Relaxed point defects in Mg6NbSb2N9 (C2/m)

Each is one defect in a periodic cell, named by the atoms that it adds and removes. Nearby atoms may have rearranged, and its site needn't be the most stable one. Unless it was free, the lattice is the bulk crystal's, which may come from another functional.

One interstitial N atom (Mg24N37Nb4Sb8, charge -3), loosely relaxed in r2SCAN+rVV10:
73
Lattice="0 -9.2996 0 6.2511 -4.6498 5.0783 -3.5964 0 10.1512" pbc="T T T"
Mg -0.005 -6.182 0.057
Mg 0.003 -3.092 0.06
N 0.974 -7.671 1.319
N 1.001 -4.651 1.303
N 0.976 -1.629 1.326
Mg -0.875 -4.651 2.538
Mg 1.821 -9.308 2.568
Sb 1.77 -6.215 2.565
Sb 1.759 -3.084 2.562
N 2.758 -7.69 3.741
N 2.749 -10.913 3.752
N 0.08 -6.234 3.761
N 2.664 -4.653 3.756
N 0.075 -3.076 3.764
N 0.016 -9.302 3.87
Mg -1.732 -6.18 5.006
Mg -1.757 -3.119 5.039
Mg 3.591 -12.396 5.083
Mg -1.776 -9.297 5.075
Mg 3.582 -9.297 5.127
Mg 0.859 -7.773 5.061
Mg 3.602 -6.196 5.082
Mg 0.915 -4.65 5.07
Mg 0.846 -1.534 5.067
N 5.101 -4.726 5.967
N 4.405 -10.889 6.365
N 1.842 -9.298 6.442
N -0.956 -7.68 6.397
N 4.401 -7.711 6.37
N 1.691 -6.293 6.448
N -0.821 -4.655 6.419
N -0.956 -1.621 6.397
N 1.681 -3.008 6.451
N 3.92 -4.614 6.556
Nb 5.352 -12.618 7.566
Sb 2.726 -10.877 7.613
Mg 0.027 -9.302 7.614
Nb -2.678 -7.708 7.57
Sb 2.722 -7.736 7.612
Sb -0.004 -6.213 7.629
Nb 5.32 -5.998 7.598
Mg -2.675 -4.631 7.622
Sb -0.017 -3.076 7.628
Nb -2.68 -1.514 7.62
Mg 2.545 -4.657 7.837
N 0.917 -10.901 8.834
N -1.773 -9.303 8.776
N 3.505 -9.304 8.845
N 0.912 -7.698 8.83
N -1.735 -6.252 8.825
N -1.731 -3.052 8.833
N 3.556 -12.32 8.906
N 3.552 -6.287 8.913
N 0.786 -4.654 8.881
Mg -3.204 -9.229 10.105
Mg 1.799 -12.402 10.168
Mg -0.857 -10.861 10.172
Mg 1.808 -9.302 10.163
Mg -0.84 -7.739 10.16
Mg 1.809 -6.212 10.183
Mg -0.899 -4.65 10.165
N 2.64 -10.884 11.487
N 0.073 -9.305 11.478
N 2.638 -7.732 11.486
N 0.001 -6.248 11.512
N 2.776 -4.648 11.488
N 0.006 -3.052 11.52
Sb 0.888 -10.854 12.706
Sb 0.902 -7.754 12.683
Mg 0.901 -4.648 12.728
N 1.865 -12.311 13.88
N 1.715 -9.302 13.905
N 1.869 -6.297 13.853

One interstitial N atom (Mg24N37Nb4Sb8, charge +2, atomic moments summing to 0.7 μB), loosely relaxed in r2SCAN+rVV10:
73
Lattice="0 -9.2996 0 6.2511 -4.6498 5.0783 -3.5964 0 10.1512" pbc="T T T"
Mg -0.005 -3.086 0.027
Mg 0.007 -0.08 0.035
N 0.856 -7.665 1.325
N 0.973 -4.637 1.307
N 0.857 -1.607 1.339
Mg 1.747 -9.278 2.537
Mg -0.885 -4.646 2.502
Sb 1.757 -3.106 2.531
Sb 1.788 -6.17 2.56
Nb -0.901 -1.555 2.618
N -0.115 -9.277 3.746
N 2.705 -7.68 3.73
N 0.096 -6.213 3.722
N 2.638 -10.892 3.777
N 2.641 -4.618 3.752
N 0.035 -3.025 3.751
Mg -1.525 -6.2 4.915
Mg 0.88 -10.792 5.098
Mg 3.566 -9.261 5.122
Mg -1.791 -9.232 5.074
Mg 0.904 -7.761 5.051
Mg 3.6 -6.156 5.075
Mg 0.936 -4.619 5.062
Mg -1.772 -3.159 5.054
Mg 3.549 -3.117 5.094
N 4.42 -10.88 6.392
N 1.834 -9.278 6.398
N -0.97 -7.658 6.411
N 4.422 -7.681 6.395
N 1.754 -6.233 6.412
N -0.763 -4.594 6.409
N 4.56 -4.625 6.375
N 1.765 -3.012 6.429
N -0.945 -1.595 6.412
Nb 5.354 -12.442 7.515
Sb 2.692 -10.839 7.619
Mg 0.021 -9.286 7.569
Sb 2.669 -7.708 7.562
Sb -0.018 -6.183 7.595
Mg 2.683 -4.632 7.598
Sb 0.027 -3.062 7.621
Nb -2.615 -7.93 7.772
Mg -2.604 -4.538 7.756
N 3.625 -12.304 8.823
N 0.928 -10.881 8.831
N 3.477 -9.25 8.79
N 0.893 -7.646 8.787
N -1.786 -6.215 8.773
N 3.616 -6.247 8.816
N 0.819 -4.65 8.829
N -1.731 -2.99 8.831
N -1.858 -9.277 8.894
Mg 1.631 -9.106 10.024
Mg -3.592 -6.143 10.142
Mg 1.774 -6.139 10.109
Mg 1.748 -3.267 10.055
Mg -0.91 -10.825 10.173
Mg -0.932 -7.706 10.195
Mg -0.906 -4.632 10.151
N 3.121 -10.26 11.092
N 2.372 -11.127 11.407
N 0.062 -9.28 11.484
N 2.609 -7.632 11.457
N -0.045 -6.244 11.5
N 2.774 -4.628 11.479
N -0.06 -3.018 11.522
Nb 3.533 -6.273 12.585
Sb 0.849 -7.718 12.711
Mg 0.88 -4.631 12.696
Sb 0.716 -10.83 12.794
N 1.828 -12.283 13.852
N 1.704 -9.296 13.855
N 1.825 -6.258 13.902

One interstitial N atom (Mg24N37Nb4Sb8, charge -2, atomic moments summing to 0.9 μB), loosely relaxed in r2SCAN+rVV10:
73
Lattice="0 -9.2996 0 6.2511 -4.6498 5.0783 -3.5964 0 10.1512" pbc="T T T"
Mg 0.016 -6.177 0.036
Mg 0.026 -3.095 0.039
N 0.965 -7.664 1.327
N 1.006 -4.651 1.314
N 0.971 -1.636 1.337
Mg -0.872 -4.653 2.537
Mg 1.821 -9.306 2.557
Sb 1.791 -6.215 2.556
Sb 1.787 -3.085 2.553
N 2.756 -7.693 3.748
N 0.063 -6.258 3.729
N 0.063 -3.048 3.731
N 2.748 -10.906 3.757
N -0.028 -9.301 3.839
N 2.657 -4.653 3.766
Mg -1.75 -6.176 5.021
Mg 3.571 -12.396 5.075
Mg 0.853 -10.83 5.077
Mg -1.79 -9.298 5.068
Mg 3.585 -9.296 5.127
Mg 0.864 -7.773 5.068
Mg 3.589 -6.193 5.075
Mg 0.907 -4.65 5.069
Mg -1.777 -3.125 5.054
N 5.156 -4.736 6.038
N 4.422 -10.916 6.39
N 1.847 -9.299 6.432
N -0.952 -7.68 6.391
N 4.416 -7.683 6.397
N 1.694 -6.286 6.443
N -0.821 -4.654 6.408
N 1.683 -3.016 6.444
N -0.952 -1.62 6.391
N 3.95 -4.603 6.594
Nb 5.36 -12.563 7.563
Sb 2.703 -10.884 7.626
Mg 0.02 -9.302 7.61
Nb -2.675 -7.704 7.561
Sb 2.7 -7.731 7.625
Sb -0.014 -6.211 7.628
Nb 5.334 -6.059 7.601
Mg -2.675 -4.63 7.622
Sb -0.025 -3.079 7.628
Nb -2.674 -1.516 7.608
Mg 2.537 -4.659 7.838
N 0.913 -10.903 8.831
N -1.771 -9.305 8.766
N 3.502 -9.306 8.827
N 0.907 -7.698 8.827
N -1.739 -6.252 8.829
N -1.734 -3.053 8.836
N 3.562 -12.313 8.908
N 3.556 -6.297 8.915
N 0.783 -4.654 8.878
Mg -3.218 -9.229 10.068
Mg 1.796 -12.405 10.171
Mg -0.857 -10.857 10.168
Mg 1.801 -9.302 10.166
Mg -0.841 -7.744 10.157
Mg 1.805 -6.211 10.185
Mg -0.896 -4.649 10.16
N 2.64 -10.883 11.486
N 0.07 -9.304 11.484
N 2.639 -7.733 11.486
N 0.003 -6.248 11.515
N 2.775 -4.649 11.486
N 0.01 -3.051 11.522
Sb 0.896 -10.853 12.709
Sb 0.911 -7.754 12.688
Mg 0.909 -4.647 12.726
N 1.862 -12.318 13.889
N 1.715 -9.302 13.919
N 1.866 -6.287 13.865

One interstitial Mg atom (Mg25N36Nb4Sb8, charge +2), loosely relaxed in r2SCAN+rVV10:
73
Lattice="0 -9.2996 0 6.2511 -4.6498 5.0783 -3.5964 0 10.1512" pbc="T T T"
N 0.839 -7.682 1.32
N 0.983 -4.648 1.327
N 0.839 -1.614 1.316
Nb -0.867 -7.79 2.449
Nb -0.865 -1.508 2.443
Mg 1.784 -9.297 2.544
Sb 1.798 -6.189 2.56
Mg -0.884 -4.648 2.554
Sb 1.8 -3.107 2.559
N 2.705 -10.905 3.73
N -0.115 -9.3 3.738
N 2.704 -7.69 3.73
N 0.084 -6.259 3.728
N 0.088 -3.036 3.729
N 2.641 -4.649 3.763
Mg -1.522 -6.473 4.923
Mg -1.52 -2.823 4.916
Mg 0.943 -10.803 5.066
Mg 6.205 -10.832 5.13
Mg 3.569 -9.299 5.116
Mg 0.943 -7.793 5.067
Mg 6.205 -7.766 5.127
Mg 3.566 -6.175 5.064
Mg 0.915 -4.649 5.07
Mg 3.569 -3.121 5.065
N 4.41 -10.902 6.418
N 1.852 -9.295 6.411
N -0.938 -7.702 6.416
N 4.411 -7.695 6.419
N 1.741 -6.254 6.422
N -0.87 -4.649 6.374
N 4.566 -4.649 6.359
N 1.741 -3.041 6.423
N -0.937 -1.596 6.414
Mg -0.037 -9.298 7.512
Sb 2.674 -10.868 7.614
Sb 2.673 -7.725 7.615
Sb -0.024 -6.205 7.62
Mg 2.665 -4.649 7.624
Sb -0.021 -3.093 7.619
Mg -2.692 -4.65 8.091
N 3.605 -12.349 8.804
N 0.882 -10.916 8.786
N -1.914 -9.299 8.828
N 0.88 -7.68 8.787
N 3.606 -6.246 8.802
N 0.814 -4.649 8.813
N 3.463 -9.296 8.856
N -1.742 -6.268 8.854
N -1.742 -3.027 8.854
Mg 1.302 -9.297 9.932
Mg 1.796 -12.407 10.141
Mg 1.794 -6.189 10.141
Mg 4.436 -4.649 10.123
Mg -0.997 -7.725 10.18
Mg -0.839 -4.649 10.196
Mg -0.998 -1.569 10.18
Mg 3.469 -9.296 10.837
N 2.578 -10.895 11.508
N -0.032 -9.295 11.481
N 2.579 -7.698 11.511
N -0.045 -6.258 11.506
N 2.768 -4.647 11.479
N -0.046 -3.038 11.505
Nb 3.536 -12.43 12.711
Sb 0.848 -10.845 12.687
Sb 0.849 -7.75 12.687
Nb 3.54 -6.174 12.707
Mg 0.872 -4.649 12.698
N 1.815 -12.322 13.895
N 1.649 -9.298 13.945
N 1.817 -6.274 13.894
Mg 2.645 -4.648 15.191

One interstitial Nb atom (Mg24N36Nb5Sb8, charge +5), loosely relaxed in r2SCAN+rVV10:
73
Lattice="0 -9.2996 0 6.2511 -4.6498 5.0783 -3.5964 0 10.1512" pbc="T T T"
Mg -0.009 -6.143 0.047
Mg -0.004 -3.158 0.045
Nb 0.338 -9.301 0.312
N 0.919 -7.741 1.335
N 0.918 -1.559 1.339
N 0.995 -4.648 1.383
Sb 1.825 -6.187 2.611
Mg -0.883 -4.65 2.573
Sb 1.827 -3.113 2.611
Mg 1.874 -9.3 2.72
Nb -0.956 -7.701 2.727
Nb -0.956 -1.6 2.72
N 2.713 -10.923 3.79
N -0.093 -9.295 3.77
N 2.71 -7.677 3.79
N 0.059 -6.269 3.762
N 2.549 -4.654 3.846
N 0.062 -3.023 3.765
Mg 4.472 -4.653 3.961
Mg 0.87 -10.808 5.149
Mg 0.869 -7.786 5.15
Mg 0.902 -4.649 5.144
Mg -1.754 -3.181 5.149
Mg -1.73 -9.296 5.162
Mg 3.609 -9.301 5.158
Mg -1.761 -6.12 5.155
Mg 3.451 -12.211 5.287
Mg 3.447 -6.389 5.287
N 4.633 -4.647 6.255
N 1.844 -9.299 6.426
N 4.444 -10.88 6.482
N -0.932 -7.683 6.463
N 4.444 -7.718 6.486
N 1.764 -6.27 6.504
N -0.782 -4.65 6.456
N 1.762 -3.031 6.503
N -0.928 -1.613 6.462
Sb 2.668 -10.8 7.648
Nb -2.669 -7.697 7.598
Mg -2.686 -4.65 7.646
Mg 2.65 -4.65 7.647
Nb -2.669 -1.606 7.58
Mg -0.001 -9.3 7.66
Sb 2.664 -7.798 7.65
Sb 0.012 -6.2 7.684
Sb 0.01 -3.101 7.685
N 0.938 -10.892 8.845
N 0.935 -7.708 8.847
N -1.741 -6.262 8.849
N -1.737 -3.035 8.85
N 3.64 -12.347 8.865
N -1.889 -9.298 8.948
N 3.499 -9.299 8.891
N 3.645 -6.252 8.863
N 0.849 -4.652 8.956
Mg -1.067 -4.647 10.033
Mg 1.913 -12.316 10.068
Mg 1.912 -6.283 10.063
Mg -0.795 -10.85 10.157
Mg 1.78 -9.301 10.228
Mg -0.793 -7.75 10.163
N 2.64 -10.911 11.526
N 0.065 -9.298 11.545
N 2.641 -7.69 11.525
N -0.072 -6.33 11.537
N 2.851 -4.651 11.469
N -0.072 -2.969 11.53
Mg 0.907 -4.649 11.727
Sb 0.885 -10.829 12.739
Sb 0.885 -7.77 12.744
N 1.868 -12.29 13.983
N 1.704 -9.301 13.953
N 1.874 -6.313 13.986

One interstitial Nb atom (Mg24N36Nb5Sb8, charge +4, atomic moments summing to 0.8 μB), loosely relaxed in r2SCAN+rVV10:
73
Lattice="0 -9.2996 0 6.2511 -4.6498 5.0783 -3.5964 0 10.1512" pbc="T T T"
Mg -0.002 -6.148 0.033
Mg 0.002 -3.157 0.034
N 0.912 -7.698 1.33
N 0.914 -1.601 1.333
N 1.004 -4.647 1.368
Sb 1.82 -6.194 2.586
Mg -0.876 -4.651 2.563
Sb 1.82 -3.104 2.588
Mg 1.863 -9.297 2.7
N 2.711 -10.896 3.765
N -0.066 -9.297 3.789
N 2.711 -7.698 3.766
N 0.068 -6.27 3.757
N 2.586 -4.652 3.816
N 0.07 -3.023 3.76
Mg 4.449 -4.657 4.303
Mg 0.84 -10.796 5.129
Mg -1.757 -9.3 5.13
Mg 0.839 -7.799 5.131
Mg -1.754 -6.126 5.117
Mg 0.898 -4.648 5.11
Mg -1.75 -3.174 5.117
Mg 3.609 -9.3 5.164
Mg 3.384 -12.111 5.272
Mg 3.376 -6.491 5.28
N 4.63 -4.651 6.339
N 1.834 -9.299 6.438
N -0.937 -7.688 6.444
N -0.792 -4.651 6.435
N -0.933 -1.61 6.444
N 4.429 -10.866 6.474
N 4.429 -7.735 6.479
N 1.75 -6.279 6.489
N 1.751 -3.022 6.485
Nb -2.655 -7.7 7.571
Mg 2.655 -4.649 7.636
Nb -2.657 -1.608 7.569
Nb 5.302 -12.397 7.747
Sb 2.668 -10.805 7.669
Mg 0.005 -9.3 7.66
Sb 2.662 -7.797 7.672
Sb 0.008 -6.191 7.67
Nb 5.295 -6.207 7.744
Mg -2.672 -4.653 7.656
Sb 0.009 -3.108 7.667
N 0.933 -10.906 8.847
N -1.738 -6.256 8.846
N -1.735 -3.04 8.845
N 3.629 -12.336 8.853
N -1.833 -9.296 8.918
N 3.496 -9.298 8.9
N 0.93 -7.693 8.85
N 3.631 -6.263 8.854
N 0.853 -4.65 8.882
Mg 1.868 -12.389 10.103
Mg 1.864 -6.209 10.106
Mg -0.97 -4.646 10.089
Mg -0.777 -10.865 10.157
Mg 1.791 -9.3 10.228
Mg -0.781 -7.731 10.161
Nb -3.178 -9.304 10.417
N 2.83 -4.65 11.45
N 2.645 -10.913 11.525
N 0.078 -9.297 11.536
N 2.645 -7.69 11.525
N -0.039 -6.289 11.52
N -0.043 -3.006 11.512
Mg 0.947 -4.642 12.124
Sb 0.887 -10.844 12.729
Sb 0.887 -7.753 12.732
N 1.834 -12.339 13.947
N 1.705 -9.3 13.943
N 1.85 -6.268 13.952

One interstitial Sb atom (Mg24N36Nb4Sb9, charge +5), loosely relaxed in r2SCAN+rVV10:
73
Lattice="0 -9.2996 0 6.2511 -4.6498 5.0783 -3.5964 0 10.1512" pbc="T T T"
N 0.814 -7.711 1.336
N 0.97 -4.694 1.324
N 0.808 -1.663 1.323
Mg 1.756 -9.354 2.548
Sb 1.786 -3.111 2.539
Sb 1.787 -6.213 2.575
Nb -0.883 -1.576 2.587
N 2.68 -10.94 3.74
N 2.648 -7.722 3.744
N 0.103 -2.959 3.735
N -0.162 -9.317 3.754
N -0.027 -6.292 3.754
N 2.63 -4.68 3.761
Mg -0.679 -4.556 4.321
Mg 3.457 -9.337 5.036
Mg 3.606 -3.123 5.041
Mg 0.858 -7.811 5.065
Mg 3.642 -6.271 5.076
Mg 6.229 -4.781 5.126
Mg 0.85 -1.558 5.118
Mg -1.81 -0.113 5.123
Mg 1.391 -4.721 5.375
N -0.882 -4.781 6.302
N 4.335 -10.996 6.395
N 1.813 -9.336 6.448
N -0.977 -7.726 6.386
N 4.358 -7.737 6.406
N 4.508 -4.679 6.407
N -0.985 -1.664 6.444
N 1.723 -6.325 6.473
N 1.723 -3.092 6.486
Mg 5.278 -9.388 7.102
Nb 5.397 -12.516 7.467
Sb 2.619 -10.9 7.598
Mg -0.037 -9.361 7.633
Sb 2.648 -7.758 7.599
Sb -0.028 -6.255 7.676
Sb -0.045 -3.083 7.667
Mg 2.674 -4.689 7.765
N 0.899 -10.933 8.833
N 0.895 -7.751 8.816
N -1.781 -6.304 8.799
N 3.559 -6.302 8.83
N 0.764 -4.684 8.83
N -1.781 -3.091 8.825
N 3.536 -12.361 8.907
N 3.582 -9.407 8.946
N -1.918 -9.33 8.885
Mg -3.558 -6.196 10.089
Mg -0.948 -4.69 10.139
Mg -3.58 -3.15 10.129
Mg 1.664 -9.314 10.161
Mg -0.931 -7.806 10.193
Mg 1.679 -6.19 10.182
Mg 1.642 -3.192 10.202
Mg -0.957 -1.555 10.175
Sb 4.225 -11.088 10.301
Mg 4.131 -7.569 10.313
N 2.594 -10.908 11.458
N -0.006 -9.336 11.492
N 2.535 -7.717 11.522
N -0.082 -6.299 11.521
N 2.742 -4.673 11.52
N -0.061 -3.067 11.514
Sb 0.804 -10.861 12.694
Mg 3.505 -9.34 12.737
Sb 0.806 -7.793 12.703
Nb 3.451 -6.275 12.736
Mg 0.828 -4.698 12.698
Nb 3.462 -12.578 12.9
N 1.779 -12.359 13.91
N 1.647 -9.347 13.906
N 1.791 -6.312 13.934

One interstitial Sb atom (Mg24N36Nb4Sb9, charge +3), loosely relaxed in r2SCAN+rVV10:
73
Lattice="0 -9.2996 0 6.2511 -4.6498 5.0783 -3.5964 0 10.1512" pbc="T T T"
N 0.83 -7.749 1.297
N 0.977 -4.695 1.288
N 0.82 -1.666 1.359
Nb -0.796 -7.791 2.423
Mg 1.763 -9.357 2.548
Sb 1.818 -6.208 2.555
Sb 1.751 -3.14 2.565
N -0.139 -9.336 3.75
N 2.675 -7.731 3.722
N 0.111 -6.309 3.678
N 0.022 -3.118 3.749
N 2.665 -10.949 3.754
N 2.665 -4.676 3.767
Mg -0.855 -4.762 4.432
Mg 3.475 -9.321 5.04
Mg 3.615 -12.42 5.079
Mg 0.873 -7.817 5.064
Mg 3.622 -6.243 5.051
Mg 6.224 -4.775 5.14
Mg 0.838 -1.576 5.093
Mg -1.812 -0.153 5.115
Mg 1.32 -4.644 5.314
N 4.375 -7.698 6.348
N 4.397 -10.959 6.41
N 1.796 -9.331 6.391
N 4.528 -4.684 6.421
N -0.76 -4.58 6.449
N -0.99 -1.634 6.446
N -0.966 -7.815 6.465
N 1.718 -6.288 6.451
N 1.791 -3.046 6.47
Mg 5.317 -9.292 7.173
Sb 2.652 -10.849 7.594
Mg -0.025 -9.351 7.63
Sb 2.64 -7.757 7.576
Nb 5.313 -6.183 7.63
Sb -0.005 -3.098 7.648
Sb -0.036 -6.225 7.675
Mg 2.663 -4.687 7.729
N 0.893 -10.932 8.822
N 3.474 -9.226 8.771
N 0.872 -7.722 8.811
N -1.803 -6.295 8.792
N 3.567 -6.272 8.829
N -1.791 -3.07 8.849
N 3.486 -12.44 8.869
N -1.923 -9.356 8.916
N 0.782 -4.693 8.875
Mg 1.691 -9.299 10.146
Mg -3.567 -6.184 10.097
Mg -0.954 -4.683 10.133
Mg -0.922 -7.805 10.178
Mg 1.7 -6.182 10.175
Mg 1.591 -3.223 10.201
Mg -0.955 -1.556 10.202
Mg 4.187 -7.551 10.279
Sb 4.14 -11.263 10.36
N 2.492 -10.929 11.491
N 0.001 -9.338 11.487
N 2.561 -7.716 11.51
N -0.068 -6.302 11.505
N 2.732 -4.653 11.527
N -0.095 -3.082 11.53
Sb 0.788 -10.888 12.708
Mg 3.519 -9.357 12.706
Sb 0.825 -7.801 12.698
Mg 0.841 -4.703 12.704
Nb 3.517 -6.318 12.768
Nb 3.447 -12.621 12.917
N 1.654 -9.357 13.9
N 1.782 -6.312 13.913
N 1.767 -12.38 13.954
Mg 2.648 -7.788 15.218

One interstitial Sb atom (Mg24N36Nb4Sb9, charge +4, atomic moments summing to 0.8 μB), loosely relaxed in r2SCAN+rVV10:
73
Lattice="0 -9.2996 0 6.2511 -4.6498 5.0783 -3.5964 0 10.1512" pbc="T T T"
Mg -0.021 -0.132 0.058
N 0.824 -7.733 1.318
N 0.978 -4.69 1.303
N 0.816 -1.664 1.345
Nb -0.828 -7.859 2.405
Mg 1.76 -9.356 2.549
Sb 1.78 -3.126 2.548
Sb 1.797 -6.215 2.567
Nb -0.911 -1.6 2.57
N 2.672 -10.945 3.746
N -0.15 -9.32 3.748
N 2.664 -7.727 3.739
N 0.05 -6.274 3.715
N 0.061 -3.042 3.741
N 2.653 -4.676 3.762
Mg -0.796 -4.645 4.396
Mg 3.467 -9.334 5.04
Mg 0.872 -7.809 5.062
Mg 3.633 -6.254 5.068
Mg 3.607 -3.12 5.062
Mg 0.843 -1.567 5.102
Mg -1.81 -0.14 5.115
Mg 1.351 -4.696 5.335
N 4.364 -10.975 6.398
N 1.8 -9.331 6.412
N -0.962 -7.765 6.423
N 4.376 -7.716 6.385
N -0.8 -4.651 6.409
N 4.522 -4.677 6.413
N -0.992 -1.644 6.441
N 1.727 -6.307 6.466
N 1.76 -3.074 6.469
Mg 5.306 -9.363 7.145
Sb 2.63 -10.875 7.58
Mg -0.031 -9.355 7.626
Sb 2.636 -7.766 7.597
Sb -0.024 -3.101 7.64
Sb -0.023 -6.237 7.683
Mg 2.666 -4.694 7.74
N 0.896 -10.936 8.819
N 3.501 -9.291 8.835
N 0.876 -7.739 8.818
N -1.792 -6.299 8.793
N 3.566 -6.283 8.83
N -1.784 -3.074 8.839
N 3.51 -12.403 8.875
N -1.917 -9.341 8.902
N 0.778 -4.686 8.861
Mg -3.565 -6.195 10.099
Mg -0.95 -4.687 10.135
Mg -3.589 -3.148 10.137
Mg 1.676 -9.307 10.152
Mg -0.927 -7.804 10.187
Mg 1.681 -6.181 10.184
Mg 1.615 -3.207 10.193
Mg -0.951 -1.556 10.189
Sb 4.181 -11.207 10.323
Mg 4.132 -7.546 10.308
N 2.555 -10.913 11.468
N 0 -9.338 11.49
N 2.543 -7.711 11.524
N -0.078 -6.299 11.516
N 2.739 -4.657 11.523
N -0.069 -3.072 11.517
Sb 0.794 -10.871 12.7
Mg 3.514 -9.347 12.723
Sb 0.812 -7.793 12.701
Mg 0.836 -4.701 12.7
Nb 3.492 -6.288 12.771
Nb 3.452 -12.6 12.91
N 1.772 -12.367 13.929
N 1.651 -9.352 13.902
N 1.785 -6.311 13.927

N in place of one Mg atom (Mg23N37Nb4Sb8, charge +1), loosely relaxed in r2SCAN+rVV10:
72
Lattice="0 -9.2996 0 6.2511 -4.6498 5.0783 -3.5964 0 10.1512" pbc="T T T"
Mg -0.013 -6.217 0.047
Mg 0.025 -9.236 0.06
N 0.918 -7.704 1.329
N 0.986 -4.638 1.295
N 0.893 -1.585 1.33
Sb 1.769 -6.199 2.513
Sb 1.797 -3.084 2.527
Mg 1.668 -9.289 2.612
N 2.734 -10.854 3.665
N 2.692 -7.705 3.735
N 0.05 -6.256 3.722
N 2.635 -4.653 3.726
N 0.065 -3.041 3.718
N -0.123 -9.289 3.778
Mg 0.893 -4.638 5.014
Mg 3.559 -9.325 5.121
Mg 0.858 -7.775 5.086
Mg 3.548 -6.146 5.099
Mg 3.589 -3.136 5.102
Mg 0.825 -1.527 5.072
N 4.407 -10.922 6.392
N 1.808 -9.296 6.385
N -0.966 -7.702 6.376
N 4.424 -7.672 6.377
N 1.775 -6.255 6.381
N -0.859 -4.664 6.364
N 4.567 -4.651 6.401
N 1.755 -3.039 6.377
N -1.023 -1.666 6.379
Sb 2.643 -10.829 7.617
Mg 5.364 -9.316 7.569
Sb 2.641 -7.773 7.645
Nb -2.598 -7.654 7.565
Sb 0.024 -6.16 7.555
Nb 5.315 -6.23 7.553
Mg -2.692 -4.68 7.635
Mg 2.66 -4.647 7.594
Sb -0.023 -3.101 7.571
Nb 5.3 -12.421 7.701
Mg 0.063 -9.293 7.669
Nb -2.601 -1.366 7.747
N 0.859 -10.982 8.742
N 3.587 -9.301 8.702
N 0.838 -7.593 8.732
N 3.598 -12.342 8.836
N -1.762 -6.257 8.816
N 3.595 -6.283 8.822
N 0.811 -4.642 8.792
N -1.81 -3.088 8.759
N -1.835 -9.324 8.879
Mg -0.805 -10.841 10.142
Mg 4.369 -10.752 10.116
Mg 4.434 -7.827 10.083
Mg -0.889 -7.705 10.125
Mg 1.74 -6.14 10.096
Mg -0.908 -4.647 10.111
Mg -3.539 -3.127 10.144
Mg 1.771 -3.103 10.116
Mg 4.433 -4.719 10.158
N 1.539 -8.948 10.664
N 0.351 -9.179 11.274
N 2.321 -8.065 11.275
N 2.64 -11.032 11.545
N -0.024 -6.244 11.505
N 2.751 -4.771 11.483
N -0.018 -3.017 11.486
Mg 0.91 -4.65 12.695
Sb 0.943 -10.961 12.77
Sb 0.84 -7.679 12.823
N 1.816 -12.384 13.947
N 1.689 -9.325 13.89
N 1.848 -6.28 13.905

N in place of one Mg atom (Mg23N37Nb4Sb8, charge +3), loosely relaxed in r2SCAN+rVV10:
72
Lattice="0 -9.2996 0 6.2511 -4.6498 5.0783 -3.5964 0 10.1512" pbc="T T T"
N 0.757 -8.085 0.927
N 0.974 -4.731 1.346
N 0.878 -1.703 1.396
Mg -0.888 -4.653 2.532
Mg 1.77 -9.391 2.629
Sb 1.765 -3.105 2.618
Sb 1.84 -6.096 2.675
N -0.094 -9.289 3.722
N 2.623 -7.72 3.689
N 0.049 -6.312 3.689
N 2.7 -10.915 3.777
N 2.663 -4.64 3.827
N 0.052 -3.091 3.794
Mg -1.733 -3.127 5
Mg 3.679 -12.443 5.083
Mg 3.572 -9.317 5.121
Mg 0.872 -7.788 5.069
Mg 6.241 -7.727 5.074
Mg -1.78 -6.1 5.072
Mg 3.648 -6.144 5.088
Mg 0.907 -4.607 5.126
Mg 0.865 -1.552 5.069
Mg -1.777 -0.079 5.129
N 4.463 -10.941 6.407
N 1.844 -9.288 6.376
N -0.982 -7.714 6.444
N 4.426 -7.695 6.382
N 1.723 -6.268 6.412
N -0.842 -4.65 6.411
N 4.466 -4.649 6.487
N 1.73 -3.029 6.466
N -0.987 -1.577 6.472
Mg 0.049 -9.295 7.514
Nb 5.367 -6.122 7.491
Sb 2.626 -10.818 7.572
Sb 2.697 -7.726 7.595
Sb -0.028 -6.214 7.602
Mg 2.608 -4.694 7.622
Mg -2.686 -4.649 7.632
Sb -0.044 -3.071 7.632
Nb 5.134 -12.44 7.76
N 0.872 -10.889 8.819
N 3.477 -9.332 8.794
N 0.915 -7.704 8.787
N -1.776 -6.305 8.826
N 3.6 -6.294 8.833
N 0.785 -4.653 8.843
N -1.801 -3.019 8.822
N 3.575 -12.353 8.886
N -2.101 -9.27 9.202
Mg 1.745 -9.318 10.11
Mg -0.644 -7.626 10.097
Mg 1.828 -6.142 10.07
Mg 1.7 -3.152 10.111
N -2.599 -8.798 10.171
Mg -0.932 -4.663 10.16
Mg -0.918 -1.649 10.22
N 2.619 -10.863 11.403
N -0.009 -9.291 11.449
N 2.611 -7.731 11.425
N -0.094 -6.271 11.528
N 2.76 -4.654 11.518
N -0.059 -3.068 11.524
Nb 3.399 -12.249 12.519
Nb 3.376 -6.365 12.581
Sb 0.785 -10.849 12.694
Sb 0.793 -7.777 12.699
Mg 0.916 -4.629 12.755
N 1.803 -12.244 13.833
N 1.764 -6.329 13.841
N 1.651 -9.299 13.857
Mg 2.604 -10.737 15.166
